Relaxed structures from a DFT study of F on S's site in free-standing monolayer 2H-WS2

They can include metastable forms and reference structures, such as a clean host or a free molecule. Learned potentials proposed many of the starting structures, and made any amorphous part.

A slab (FS71W36, charge -1, net moment 2 μB), relaxed in HSE06:
108
Lattice="18.9535 0 0 -9.4768 16.4142 0 0 0 19" pbc="T T F"
S 3.199 1.803 7.907
S 15.749 1.803 7.912
S -1.601 4.602 7.894
S 1.594 4.603 7.891
S -0.003 1.812 7.984
S 6.33 1.819 7.963
S 9.475 1.822 7.977
S 12.62 1.819 7.966
S 4.747 4.563 7.956
S 7.9 4.56 7.974
S 11.05 4.56 7.976
S 14.201 4.563 7.96
S -3.17 7.312 7.958
S -0.003 7.311 7.951
S 3.165 7.312 7.956
S 6.32 7.301 7.974
S 9.475 7.298 7.982
S 12.629 7.301 7.976
S -4.744 10.038 7.98
S -1.584 10.042 7.97
S 1.579 10.043 7.97
S 4.74 10.039 7.979
S 7.897 10.036 7.987
S 11.052 10.035 7.987
S -6.326 12.771 7.986
S -3.163 12.77 7.98
S -0.002 12.772 7.978
S 3.159 12.771 7.981
S 6.321 12.772 7.988
S 9.474 12.768 7.993
S -7.936 15.503 7.994
S -4.747 15.499 7.976
S -1.58 15.501 7.976
S 1.577 15.502 7.977
S 4.742 15.499 7.979
S 7.93 15.504 7.996
W 1.632 2.769 9.398
W 17.317 2.77 9.402
W 3.143 0.007 9.524
W 6.315 0.003 9.528
W 9.474 -0.001 9.535
W 12.634 0.003 9.531
W 15.806 0.007 9.527
W 4.739 2.728 9.504
W 7.895 2.735 9.531
W 11.054 2.735 9.533
W 14.21 2.728 9.508
W -3.157 5.478 9.5
W -0.002 5.46 9.477
W 3.152 5.478 9.497
W 6.316 5.472 9.524
W 9.474 5.471 9.536
W 12.632 5.472 9.527
W -4.74 8.209 9.531
W -1.583 8.211 9.516
W 1.578 8.211 9.515
W 4.735 8.209 9.529
W 7.894 8.208 9.539
W 11.055 8.208 9.54
W -6.32 10.946 9.543
W -3.16 10.946 9.536
W -0.002 10.945 9.531
W 3.156 10.946 9.536
W 6.315 10.946 9.543
W 9.474 10.944 9.548
W -4.741 13.681 9.539
W -1.582 13.681 9.536
W 1.578 13.681 9.537
W 4.736 13.682 9.541
W -0.002 0.009 9.583
W 7.896 13.68 9.552
W 11.053 13.68 9.551
F -0.003 1.437 11.04
S 3.106 1.847 11.046
S -1.56 4.517 11.032
S 1.556 4.516 11.029
S 6.303 1.828 11.082
S 9.474 1.825 11.092
S 12.645 1.828 11.086
S 15.843 1.847 11.051
S 4.721 4.555 11.062
S 7.889 4.559 11.089
S 11.058 4.559 11.091
S 14.227 4.555 11.066
S -3.152 7.285 11.076
S -0.002 7.272 11.054
S 3.147 7.284 11.074
S 6.309 7.291 11.089
S 9.474 7.293 11.096
S 12.639 7.291 11.091
S -4.736 10.029 11.094
S -1.579 10.025 11.086
S 1.574 10.024 11.086
S 4.731 10.028 11.093
S 7.892 10.029 11.101
S 11.057 10.029 11.102
S -6.315 12.768 11.102
S -3.16 12.769 11.095
S -0.003 12.767 11.093
S 3.155 12.769 11.097
S 6.311 12.768 11.103
S 9.475 12.766 11.109
S -7.887 15.503 11.107
S -4.749 15.516 11.084
S -1.586 15.506 11.092
S 1.58 15.506 11.093
S 4.745 15.515 11.087
S 7.884 15.503 11.109

A slab (FS71W36, charge -1), relaxed in HSE06:
108
Lattice="18.9535 0 0 -9.4768 16.4142 0 0 0 19" pbc="T T F"
S 0 1.769 7.815
S -1.602 4.556 7.812
S 1.603 4.557 7.812
S 0 7.323 7.833
S 3.137 1.827 7.871
S 6.313 1.826 7.895
S 9.477 1.828 7.906
S 12.641 1.826 7.895
S 15.817 1.828 7.872
S 4.745 4.556 7.885
S 7.898 4.556 7.904
S 11.056 4.556 7.904
S 14.209 4.556 7.885
S -3.167 7.294 7.869
S 3.168 7.294 7.868
S 6.321 7.292 7.894
S 9.477 7.29 7.903
S 12.633 7.292 7.894
S -4.742 10.033 7.889
S -1.584 10.047 7.871
S 1.585 10.047 7.871
S 4.742 10.033 7.888
S 7.899 10.028 7.9
S 11.055 10.028 7.9
S -6.323 12.772 7.901
S -3.166 12.78 7.892
S 0 12.782 7.886
S 3.166 12.78 7.892
S 6.324 12.772 7.901
S 9.477 12.764 7.902
S -7.941 15.517 7.93
S -4.757 15.514 7.9
S -1.584 15.513 7.899
S 1.584 15.513 7.899
S 4.757 15.514 7.9
S 7.941 15.517 7.93
W -1.476 2.768 9.342
W 1.477 2.769 9.34
W 4.721 2.739 9.436
W 14.233 2.739 9.436
W -3.147 5.463 9.421
W 0 5.475 9.36
W 3.148 5.463 9.42
W -4.732 8.204 9.442
W -1.578 8.209 9.413
W 1.578 8.209 9.413
W 4.732 8.204 9.442
W -3.159 10.948 9.441
W 0 10.949 9.432
W 3.159 10.948 9.44
W -1.582 13.685 9.449
W 1.582 13.685 9.449
W 3.133 0.012 9.456
W 6.306 0.007 9.455
W 9.477 0.004 9.458
W 12.647 0.007 9.455
W 15.821 0.011 9.456
W 0 0.056 9.528
W 7.889 2.733 9.462
W 11.065 2.733 9.462
W 6.311 5.469 9.452
W 9.477 5.468 9.462
W 12.643 5.469 9.452
W 7.895 8.204 9.457
W 11.059 8.204 9.457
W -6.315 10.941 9.453
W 6.316 10.941 9.453
W 9.477 10.94 9.46
W -4.743 13.688 9.455
W 4.744 13.687 9.455
W 7.904 13.67 9.466
W 11.049 13.67 9.466
S 0 7.276 10.95
S 6.289 1.829 11.013
S 9.477 1.825 11.018
S 12.664 1.829 11.013
S 3.045 1.868 10.955
S 15.908 1.867 10.956
S -1.505 4.524 10.954
S 1.506 4.524 10.954
S 4.713 4.556 10.995
S 7.889 4.559 11.016
S 11.065 4.559 11.017
S 14.241 4.556 10.996
S -3.136 7.282 10.984
S 3.137 7.282 10.983
S 6.305 7.293 11.008
S 9.477 7.293 11.016
S 12.648 7.293 11.009
S -4.729 10.026 11.003
S -1.575 10.023 10.984
S 1.575 10.023 10.984
S 4.729 10.026 11.002
S 7.893 10.027 11.014
S 11.061 10.027 11.014
S -6.313 12.763 11.014
S -3.159 12.769 11.005
S 0 12.765 11
S 3.159 12.768 11.005
S 6.314 12.762 11.014
S 9.477 12.758 11.026
S -7.887 15.489 11.024
S -4.755 15.517 11.012
S -1.586 15.506 11.011
S 1.586 15.506 11.011
S 4.755 15.517 11.012
S 7.887 15.488 11.024
F -0.004 1.263 11.188

A slab (FS71W36, charge -2, net moment 1 μB), relaxed in r2SCAN+rVV10:
108
Lattice="19.0199 0 0 -9.5099 16.4717 0 0 0 19" pbc="T T F"
S 0.016 1.838 7.782
S 3.218 1.817 7.848
S 1.598 4.623 7.846
S 6.359 1.826 7.933
S 4.775 4.586 7.918
S -0.015 7.316 7.944
S 3.177 7.339 7.932
S -4.767 15.546 7.946
S 9.52 1.831 7.965
S 12.691 1.83 7.97
S 15.89 1.856 8.002
S -1.606 4.482 7.999
S 7.94 4.578 7.959
S 11.106 4.579 7.983
S 14.27 4.58 7.991
S -3.169 7.302 7.983
S 6.351 7.331 7.959
S 9.521 7.327 7.983
S 12.688 7.324 7.995
S -4.758 10.064 7.992
S -1.593 10.06 7.975
S 1.58 10.069 7.957
S 4.761 10.074 7.965
S 7.935 10.074 7.983
S 11.103 10.071 7.996
S -6.355 12.821 7.984
S -3.179 12.807 7.976
S -0.005 12.808 7.965
S 3.171 12.814 7.966
S 6.346 12.82 7.97
S 9.517 12.813 7.991
S -8.016 15.584 8
S -1.585 15.55 7.957
S 1.588 15.556 7.966
S 4.766 15.562 7.965
S 7.968 15.577 8.002
W 1.586 2.747 9.302
W 3.152 0.033 9.475
W 6.33 0.003 9.505
W 12.685 -0.001 9.53
W 15.852 0.001 9.537
W -0.047 0.209 9.546
W -1.425 2.6 9.545
W 4.753 2.746 9.464
W 7.921 2.743 9.516
W 11.103 2.738 9.535
W 14.256 2.754 9.542
W 0.021 5.459 9.474
W 3.17 5.488 9.463
W 6.342 5.491 9.506
W 9.511 5.49 9.536
W -1.582 8.222 9.532
W 1.583 8.225 9.504
W 4.752 8.233 9.515
W 7.925 8.236 9.536
W -3.17 10.981 9.543
W -0.002 10.978 9.527
W 3.167 10.978 9.523
W 6.338 10.991 9.535
W -4.765 13.735 9.533
W -1.588 13.726 9.527
W 1.582 13.724 9.525
W 4.757 13.73 9.53
W 7.929 13.713 9.543
W -0.004 16.47 9.523
W 12.687 5.49 9.552
W 15.849 5.481 9.553
W -4.74 8.232 9.555
W 11.1 8.238 9.553
W -6.335 10.995 9.555
W 9.514 10.987 9.553
W 11.087 13.729 9.555
S 3.076 1.868 10.99
S 1.57 4.476 10.99
S 4.737 4.565 11.038
S 6.309 1.835 11.061
S 9.501 1.827 11.085
S 12.682 1.82 11.103
S 15.862 1.829 11.095
S -1.521 4.489 11.068
S 7.912 4.57 11.081
S 11.092 4.569 11.102
S 14.273 4.569 11.114
S -3.147 7.308 11.115
S 0.015 7.274 11.061
S 3.159 7.291 11.06
S 6.329 7.312 11.081
S 9.505 7.317 11.103
S 12.687 7.321 11.115
S 1.584 10.048 11.079
S -4.747 10.07 11.113
S -1.576 10.056 11.095
S 4.748 10.059 11.085
S 7.918 10.066 11.102
S 11.1 10.071 11.115
S -6.338 12.836 11.116
S -3.173 12.823 11.096
S -0.002 12.809 11.088
S 3.167 12.808 11.086
S 6.333 12.817 11.103
S 9.508 12.821 11.115
S -4.787 15.592 11.063
S -1.6 15.564 11.079
S 1.581 15.554 11.086
S 4.759 15.558 11.097
S 7.93 15.566 11.096
S -7.969 15.654 11.069
F -0.429 1.58 11.218

A slab (FS71W36, charge -2, net moment 1 μB), relaxed in r2SCAN+rVV10:
108
Lattice="19.0199 0 0 -9.5099 16.4717 0 0 0 19" pbc="T T F"
S 0 1.81 7.692
S -1.604 4.578 7.729
S 1.604 4.579 7.729
S 3.197 1.816 7.759
S 6.346 1.827 7.817
S 9.51 1.83 7.829
S 12.674 1.827 7.817
S 15.825 1.816 7.76
S 4.765 4.576 7.804
S 7.928 4.575 7.829
S 11.092 4.575 7.828
S 14.255 4.576 7.804
S -3.177 7.325 7.799
S 0 7.325 7.782
S 3.177 7.325 7.8
S 6.344 7.325 7.829
S 9.51 7.325 7.839
S 12.676 7.325 7.828
S -4.761 10.073 7.83
S -1.588 10.073 7.813
S 1.588 10.073 7.813
S 4.761 10.072 7.83
S 7.927 10.074 7.846
S 11.093 10.075 7.846
S -6.351 12.827 7.842
S -3.175 12.815 7.83
S 0 12.815 7.823
S 3.175 12.815 7.83
S 6.351 12.827 7.842
S -4.769 15.555 7.825
S -1.587 15.556 7.826
S 1.587 15.556 7.826
S 4.769 15.555 7.824
S 9.51 12.82 7.854
S -8.009 15.601 7.905
S 8.009 15.602 7.905
W -1.564 2.712 9.233
W 1.566 2.712 9.232
W -3.159 5.48 9.341
W 0 5.455 9.301
W 3.159 5.48 9.342
W 3.163 0.025 9.381
W 6.334 0 9.384
W 9.51 -0.001 9.388
W 12.686 0 9.383
W 15.856 0.025 9.38
W 4.745 2.743 9.359
W 7.921 2.742 9.389
W 11.099 2.742 9.389
W 14.276 2.743 9.359
W 6.336 5.488 9.382
W 9.51 5.489 9.395
W 12.684 5.488 9.381
W -4.747 8.232 9.382
W -1.583 8.228 9.358
W 1.582 8.228 9.358
W 4.747 8.232 9.383
W 7.922 8.237 9.4
W 11.098 8.237 9.4
W -6.335 10.99 9.402
W -3.167 10.98 9.386
W 0 10.978 9.378
W 3.167 10.98 9.386
W 6.335 10.99 9.402
W 9.51 10.989 9.412
W -4.757 13.733 9.396
W -1.585 13.726 9.388
W 1.585 13.726 9.387
W 4.757 13.733 9.396
W 7.931 13.718 9.42
W 11.089 13.718 9.42
W 0 0.232 9.514
S 6.317 1.833 10.942
S 12.703 1.833 10.942
S 3.088 1.855 10.905
S 15.932 1.855 10.905
S -1.539 4.485 10.861
S 1.539 4.485 10.861
S 4.729 4.57 10.922
S 14.291 4.57 10.921
S -3.148 7.294 10.926
S 0 7.271 10.893
S 3.148 7.294 10.926
S 6.327 7.314 10.95
S 12.693 7.314 10.949
S -1.579 10.048 10.936
S 1.579 10.048 10.936
S 0 12.805 10.946
S -4.768 15.575 10.948
S -1.59 15.558 10.948
S 1.59 15.558 10.948
S 4.767 15.575 10.948
S 9.51 1.829 10.95
S 7.917 4.573 10.951
S 11.104 4.573 10.95
S 9.51 7.318 10.959
S -4.745 10.059 10.952
S 4.745 10.059 10.952
S 7.918 10.066 10.966
S 11.102 10.066 10.965
S -6.33 12.818 10.972
S -3.166 12.81 10.952
S 3.166 12.81 10.952
S 6.33 12.818 10.972
S 9.51 12.816 10.983
S -7.92 15.579 10.969
S 7.919 15.579 10.968
F -0.003 1.265 11.308

A slab (FS71W36, charge +1), relaxed in HSE06:
108
Lattice="18.9535 0 0 -9.4768 16.4142 0 0 0 19" pbc="T T F"
S -0.004 1.822 7.91
S 3.16 1.845 7.924
S 15.788 1.846 7.928
S -1.605 4.549 7.927
S 1.598 4.549 7.924
S -0.003 7.287 7.948
S -7.919 15.485 7.927
S -4.747 15.503 7.949
S 7.913 15.485 7.928
S 6.316 1.828 7.957
S 9.475 1.826 7.964
S 12.633 1.828 7.96
S 4.743 4.562 7.958
S 7.898 4.561 7.967
S 11.053 4.561 7.969
S 14.206 4.562 7.962
S -3.168 7.291 7.96
S 3.162 7.291 7.956
S 6.319 7.294 7.966
S 9.475 7.294 7.972
S 12.63 7.294 7.97
S -4.745 10.027 7.966
S -1.584 10.027 7.958
S 1.579 10.027 7.957
S 4.74 10.028 7.964
S 7.897 10.027 7.969
S 11.052 10.026 7.97
S -6.326 12.761 7.96
S -3.165 12.764 7.958
S -0.002 12.765 7.958
S 3.16 12.765 7.959
S 6.321 12.762 7.96
S 9.474 12.757 7.962
S -1.583 15.503 7.957
S 1.579 15.504 7.959
S 4.742 15.504 7.951
W 3.131 0.013 9.488
W 6.308 0.003 9.511
W 9.474 0 9.518
W 12.641 0.003 9.514
W 15.818 0.014 9.491
W 18.951 0 9.458
W 1.576 2.733 9.455
W 4.728 2.735 9.512
W 7.892 2.736 9.522
W 11.057 2.736 9.524
W 14.221 2.735 9.517
W 17.373 2.733 9.458
W -0.002 5.44 9.488
W 3.153 5.463 9.512
W 6.316 5.47 9.524
W 9.474 5.47 9.53
W 12.633 5.47 9.528
W 15.795 5.463 9.516
W -1.582 8.197 9.512
W 1.577 8.197 9.511
W 4.736 8.202 9.522
W 7.895 8.206 9.529
W 11.054 8.206 9.531
W 14.213 8.202 9.525
W -3.163 10.94 9.519
W -0.002 10.938 9.515
W 3.158 10.941 9.518
W 6.318 10.943 9.524
W 9.474 10.941 9.528
W 12.63 10.943 9.525
W -4.749 13.681 9.513
W -1.585 13.679 9.515
W 1.58 13.679 9.516
W 4.744 13.681 9.514
W 7.899 13.683 9.517
W 11.049 13.683 9.516
F -0.002 1.823 10.696
S 3.114 1.828 11.048
S 1.561 4.518 11.048
S 6.305 1.821 11.073
S 9.473 1.821 11.079
S 12.643 1.821 11.077
S 15.836 1.828 11.052
S -1.564 4.519 11.05
S 4.729 4.554 11.075
S 7.892 4.555 11.085
S 11.055 4.556 11.087
S 14.219 4.554 11.08
S -3.154 7.285 11.077
S -0.002 7.265 11.058
S 3.15 7.285 11.073
S 6.312 7.292 11.085
S 9.474 7.293 11.09
S 12.636 7.293 11.088
S -4.739 10.03 11.081
S -1.58 10.022 11.073
S 1.576 10.022 11.072
S 4.734 10.029 11.079
S 7.893 10.032 11.087
S 11.055 10.032 11.088
S -6.324 12.775 11.077
S -3.166 12.77 11.073
S -0.003 12.765 11.072
S 3.161 12.769 11.073
S 6.319 12.774 11.077
S 9.474 12.772 11.08
S -7.925 15.536 11.05
S -4.765 15.516 11.058
S -1.589 15.503 11.072
S 1.583 15.503 11.073
S 4.761 15.515 11.061
S 7.921 15.535 11.052

A slab (FS71W36, net moment 1 μB), relaxed in HSE06:
108
Lattice="18.9535 0 0 -9.4768 16.4142 0 0 0 19" pbc="T T F"
S 3.216 1.802 7.882
S 1.589 4.62 7.882
S 4.756 4.57 7.944
S -0.001 1.823 7.973
S 6.34 1.818 7.953
S 9.484 1.823 7.977
S 12.636 1.826 7.982
S 15.795 1.839 7.975
S -1.604 4.524 7.98
S 7.912 4.563 7.972
S 11.064 4.563 7.99
S 14.215 4.561 7.997
S -3.164 7.282 8
S -0.013 7.294 7.973
S 3.165 7.317 7.953
S 6.328 7.306 7.972
S 9.485 7.3 7.991
S 12.638 7.296 8.002
S -4.744 10.027 8.004
S -1.589 10.026 7.991
S 1.573 10.034 7.975
S 4.741 10.038 7.977
S 7.904 10.036 7.99
S 11.058 10.032 8.002
S -6.332 12.768 8
S -3.168 12.761 7.991
S -0.007 12.763 7.982
S 3.156 12.766 7.977
S 6.32 12.766 7.982
S 9.478 12.766 7.997
S -7.94 15.499 7.98
S -4.746 15.491 7.973
S -1.58 15.495 7.975
S 1.578 15.5 7.977
S 4.737 15.501 7.974
S 7.911 15.495 7.975
W 1.656 2.779 9.365
W 3.137 0.014 9.508
W 6.314 0.003 9.523
W 12.634 -0.001 9.535
W 15.798 0.002 9.529
W 18.926 0.013 9.534
W 4.747 2.732 9.489
W 7.899 2.735 9.527
W 11.057 2.734 9.542
W 14.213 2.731 9.547
W 17.372 2.705 9.534
W 0.002 5.445 9.508
W 3.16 5.48 9.489
W 6.323 5.474 9.519
W 9.479 5.471 9.543
W -1.58 8.199 9.546
W 1.581 8.202 9.523
W 4.739 8.209 9.527
W 7.898 8.209 9.543
W -0.003 10.939 9.541
W 3.156 10.941 9.534
W 6.317 10.944 9.542
W -4.746 13.682 9.546
W -1.584 13.678 9.541
W 1.577 13.677 9.536
W 4.737 13.678 9.535
W 7.892 13.678 9.547
W -0.002 16.412 9.534
W 12.637 5.469 9.557
W 15.801 5.454 9.559
W 11.057 8.208 9.558
W 14.216 8.201 9.562
W -3.162 10.941 9.554
W 9.476 10.945 9.557
W 12.631 10.946 9.562
W 11.045 13.693 9.559
F -0.302 1.649 10.872
S 3.109 1.854 11.025
S 1.581 4.501 11.025
S 6.303 1.83 11.074
S 9.47 1.822 11.093
S 12.631 1.816 11.1
S 15.795 1.815 11.095
S -1.544 4.519 11.092
S 14.217 4.549 11.113
S 4.729 4.554 11.052
S 7.889 4.557 11.088
S 11.052 4.554 11.106
S -3.149 7.283 11.113
S 0.011 7.266 11.079
S 3.157 7.279 11.074
S 6.312 7.289 11.088
S 9.471 7.292 11.107
S 12.635 7.291 11.118
S -4.738 10.031 11.117
S -1.575 10.024 11.105
S 1.58 10.02 11.091
S 4.733 10.026 11.093
S 7.89 10.03 11.106
S 11.053 10.032 11.118
S -6.324 12.781 11.113
S -3.163 12.773 11.105
S -0.002 12.765 11.097
S 3.156 12.765 11.093
S 6.309 12.766 11.1
S 9.469 12.773 11.113
S -4.758 15.526 11.079
S -1.589 15.508 11.091
S 1.577 15.501 11.093
S 4.741 15.504 11.09
S 7.89 15.507 11.095
S -7.915 15.553 11.092

A slab (FS71W36, net moment 1 μB), relaxed in HSE06:
108
Lattice="18.9535 0 0 -9.4768 16.4142 0 0 0 19" pbc="T T F"
S 15.733 1.804 7.882
S -1.593 4.623 7.882
S 14.193 4.572 7.945
S -0.003 1.825 7.974
S 3.154 1.841 7.976
S 6.314 1.828 7.983
S 9.466 1.825 7.978
S 12.609 1.82 7.954
S 1.6 4.526 7.981
S 4.735 4.562 7.998
S 7.887 4.564 7.99
S 11.039 4.565 7.972
S -3.169 7.32 7.954
S 0.009 7.296 7.973
S 3.161 7.284 8
S 6.312 7.297 8.002
S 9.465 7.302 7.992
S 12.622 7.308 7.972
S -4.745 10.04 7.978
S -1.577 10.036 7.976
S 1.585 10.028 7.99
S 4.741 10.029 8.003
S 7.893 10.035 8.002
S 11.047 10.038 7.991
S -6.323 12.768 7.983
S -3.16 12.768 7.978
S 0.003 12.765 7.983
S 3.164 12.763 7.991
S 6.328 12.771 8
S 9.472 12.768 7.998
S -7.915 15.498 7.976
S -4.741 15.504 7.975
S -1.581 15.502 7.978
S 1.577 15.498 7.976
S 4.743 15.494 7.974
S 7.937 15.501 7.981
W 17.294 2.782 9.365
W 0.023 0.016 9.535
W 3.151 0.004 9.53
W 6.316 0.001 9.536
W 9.476 0 9.535
W 12.636 0.006 9.524
W 15.813 0.017 9.508
W 1.577 2.708 9.534
W 4.737 2.733 9.547
W 7.893 2.736 9.543
W 11.051 2.738 9.528
W 14.203 2.734 9.49
W -0.005 5.447 9.508
W -3.164 5.483 9.49
W 9.471 5.473 9.544
W 12.627 5.476 9.52
W -1.584 8.204 9.524
W 1.577 8.201 9.546
W 11.052 8.211 9.544
W 14.211 8.211 9.528
W -6.32 10.946 9.543
W -3.16 10.944 9.535
W 0 10.941 9.541
W -7.896 13.681 9.548
W -4.74 13.68 9.536
W -1.58 13.679 9.537
W 1.581 13.68 9.541
W 4.742 13.684 9.546
W 3.149 5.456 9.559
W 6.313 5.471 9.557
W 4.734 8.203 9.561
W 7.893 8.21 9.558
W 3.158 10.943 9.554
W 6.319 10.948 9.561
W 9.475 10.947 9.557
W 7.905 13.695 9.559
F 0.296 1.653 10.873
S 15.841 1.856 11.026
S -1.584 4.503 11.026
S 3.154 1.818 11.096
S 6.318 1.818 11.101
S 9.48 1.824 11.093
S 12.647 1.832 11.075
S 1.541 4.521 11.093
S 4.733 4.551 11.114
S 7.898 4.556 11.107
S 11.061 4.559 11.089
S 14.22 4.556 11.054
S -3.161 7.282 11.075
S -0.014 7.268 11.079
S 3.146 7.285 11.113
S 6.315 7.293 11.118
S 9.479 7.294 11.107
S 12.638 7.291 11.089
S -4.737 10.028 11.094
S -1.583 10.022 11.091
S 1.572 10.026 11.105
S 4.734 10.033 11.116
S 7.897 10.034 11.118
S 11.06 10.032 11.107
S -6.313 12.769 11.101
S -3.159 12.767 11.094
S -0.001 12.767 11.097
S 3.159 12.775 11.105
S 6.32 12.783 11.113
S 9.481 12.775 11.114
S -7.894 15.51 11.096
S -4.744 15.506 11.091
S -1.58 15.503 11.094
S 1.586 15.51 11.091
S 4.755 15.528 11.079
S 7.911 15.555 11.093

A slab (FS71W36, charge -1), relaxed in HSE06:
108
Lattice="18.9535 0 0 -9.4768 16.4142 0 0 0 19" pbc="T T F"
S -0.02 1.813 7.919
S 3.212 1.807 7.872
S 6.341 1.821 7.948
S 1.591 4.613 7.872
S 4.762 4.573 7.937
S 3.168 7.316 7.949
S 9.487 1.825 7.978
S 12.642 1.826 7.987
S 15.824 1.843 8.009
S -1.593 4.5 8.004
S 7.917 4.566 7.973
S 11.071 4.565 7.998
S 14.226 4.561 8.01
S -3.158 7.27 8.015
S -0.011 7.297 7.966
S 6.333 7.309 7.974
S 9.492 7.304 7.999
S 12.645 7.296 8.014
S -4.744 10.028 8.014
S -1.589 10.025 7.995
S 1.576 10.036 7.974
S 4.745 10.039 7.978
S 7.91 10.041 7.999
S 11.062 10.038 8.015
S -6.339 12.78 8.015
S -3.169 12.76 7.995
S -0.005 12.763 7.982
S 3.159 12.768 7.979
S 6.323 12.771 7.988
S 9.483 12.776 8.01
S -7.955 15.52 8.004
S -4.741 15.491 7.965
S -1.576 15.496 7.973
S 1.581 15.501 7.979
S 4.743 15.505 7.98
S 7.929 15.518 8.01
W 1.603 2.748 9.328
W 3.153 0.03 9.495
W 6.316 0.005 9.518
W 9.476 -0.001 9.533
W 15.793 -0.001 9.547
W 4.743 2.736 9.477
W 7.899 2.736 9.526
W 11.059 2.732 9.546
W 0.022 5.45 9.496
W 3.162 5.474 9.477
W 6.325 5.475 9.516
W 9.483 5.473 9.548
W 1.583 8.202 9.518
W 4.739 8.208 9.526
W 7.902 8.212 9.548
W -0.001 10.94 9.541
W 3.158 10.942 9.534
W 6.316 10.947 9.547
W -4.744 13.69 9.55
W -1.582 13.679 9.54
W 1.577 13.677 9.536
W 4.737 13.68 9.54
W 3.16 16.412 9.54
W -0.019 0.091 9.572
W -1.512 2.674 9.573
W 14.211 2.735 9.556
W 15.809 5.442 9.575
W 12.645 5.468 9.567
W -4.73 8.201 9.572
W -1.572 8.196 9.55
W 11.062 8.21 9.568
W -3.159 10.943 9.56
W -6.319 10.953 9.572
W 9.479 10.952 9.568
W 7.895 13.675 9.556
W 11.038 13.706 9.575
S 3.078 1.865 11.005
S 1.575 4.467 11.005
S 4.726 4.552 11.044
F -0.459 1.562 11.1
S 6.294 1.832 11.068
S 9.468 1.822 11.093
S 12.63 1.814 11.106
S 15.794 1.817 11.1
S -1.507 4.514 11.105
S 14.223 4.545 11.128
S 7.888 4.557 11.088
S 11.054 4.553 11.111
S -3.138 7.278 11.121
S 0.022 7.262 11.076
S 3.155 7.27 11.069
S 6.311 7.288 11.088
S 9.473 7.293 11.112
S 12.641 7.292 11.127
S -4.733 10.034 11.125
S -1.57 10.024 11.107
S 1.582 10.018 11.088
S 4.732 10.024 11.093
S 7.89 10.032 11.111
S 11.056 10.037 11.128
S -6.321 12.794 11.12
S -3.16 12.778 11.107
S -0.001 12.766 11.096
S 3.155 12.764 11.093
S 6.307 12.767 11.107
S 9.469 12.781 11.128
S -4.756 15.537 11.075
S -1.589 15.511 11.087
S 1.575 15.5 11.093
S 4.735 15.5 11.101
S 7.893 15.506 11.1
S -7.899 15.589 11.104

A slab (FS71W36, charge +1), relaxed in rev-vdW-DF2:
108
Lattice="19.0394 0 0 -9.5197 16.4886 0 0 0 19" pbc="T T F"
S 0.001 1.832 7.893
S 6.347 1.839 7.944
S 9.519 1.836 7.95
S 12.693 1.839 7.943
S 3.179 1.855 7.911
S 15.863 1.856 7.91
S -1.609 4.573 7.909
S 1.609 4.573 7.91
S 4.767 4.584 7.945
S 14.273 4.584 7.944
S -3.18 7.325 7.943
S -0.001 7.322 7.933
S 3.179 7.325 7.943
S -4.764 10.074 7.949
S -1.589 10.073 7.943
S 1.588 10.074 7.943
S 4.763 10.074 7.949
S -6.353 12.821 7.944
S -3.177 12.824 7.944
S -0.001 12.824 7.944
S 3.176 12.824 7.943
S 6.353 12.821 7.943
S 9.52 12.816 7.945
S -7.95 15.557 7.911
S -4.765 15.575 7.935
S -1.588 15.575 7.944
S 1.588 15.576 7.943
S 4.766 15.576 7.933
S 7.952 15.557 7.91
S 7.935 4.583 7.953
S 11.104 4.583 7.952
S 6.35 7.328 7.952
S 9.519 7.328 7.955
S 12.689 7.328 7.952
S 7.934 10.073 7.952
S 11.104 10.073 7.952
W 0.001 0.003 9.457
W 3.148 0.015 9.49
W 6.339 0.005 9.516
W 9.52 0.002 9.521
W 12.701 0.005 9.514
W 15.893 0.015 9.488
W -1.583 2.747 9.457
W 1.586 2.747 9.457
W 4.753 2.75 9.518
W 11.109 2.75 9.525
W 14.288 2.749 9.517
W 7.931 2.75 9.526
W -3.171 5.489 9.517
W 0 5.466 9.489
W 3.17 5.489 9.517
W 6.347 5.497 9.528
W 9.52 5.496 9.531
W 12.692 5.497 9.527
W -1.588 8.235 9.514
W 1.587 8.235 9.514
W 4.76 8.241 9.525
W 7.933 8.244 9.531
W 11.106 8.244 9.531
W 14.279 8.241 9.525
W -3.175 10.991 9.521
W -0.001 10.989 9.517
W 3.175 10.991 9.52
W 6.349 10.994 9.525
W 9.519 10.991 9.528
W 12.689 10.993 9.526
W -7.938 13.746 9.518
W -4.769 13.744 9.516
W -1.59 13.742 9.518
W 1.589 13.742 9.517
W 4.768 13.745 9.513
W 7.938 13.746 9.517
F 0.003 1.833 10.719
S 3.13 1.838 11.068
S 6.336 1.831 11.096
S 9.52 1.831 11.099
S 12.704 1.831 11.094
S 15.912 1.838 11.067
S -1.569 4.539 11.067
S 1.569 4.539 11.067
S 4.754 4.578 11.098
S 7.932 4.579 11.106
S 11.108 4.578 11.105
S 14.285 4.577 11.096
S -3.168 7.32 11.094
S 0 7.299 11.077
S 3.167 7.32 11.095
S 6.344 7.328 11.105
S 9.519 7.328 11.107
S 12.695 7.327 11.105
S -4.759 10.076 11.099
S -1.586 10.069 11.092
S 1.585 10.069 11.092
S 4.759 10.077 11.099
S 7.932 10.079 11.105
S 11.106 10.078 11.105
S -6.352 12.833 11.096
S -3.179 12.829 11.093
S 0 12.824 11.092
S 3.179 12.829 11.091
S 6.351 12.834 11.094
S 9.519 12.831 11.097
S -7.96 15.609 11.068
S -4.785 15.587 11.079
S -1.593 15.575 11.093
S 1.594 15.575 11.092
S 4.786 15.588 11.077
S 7.961 15.609 11.067
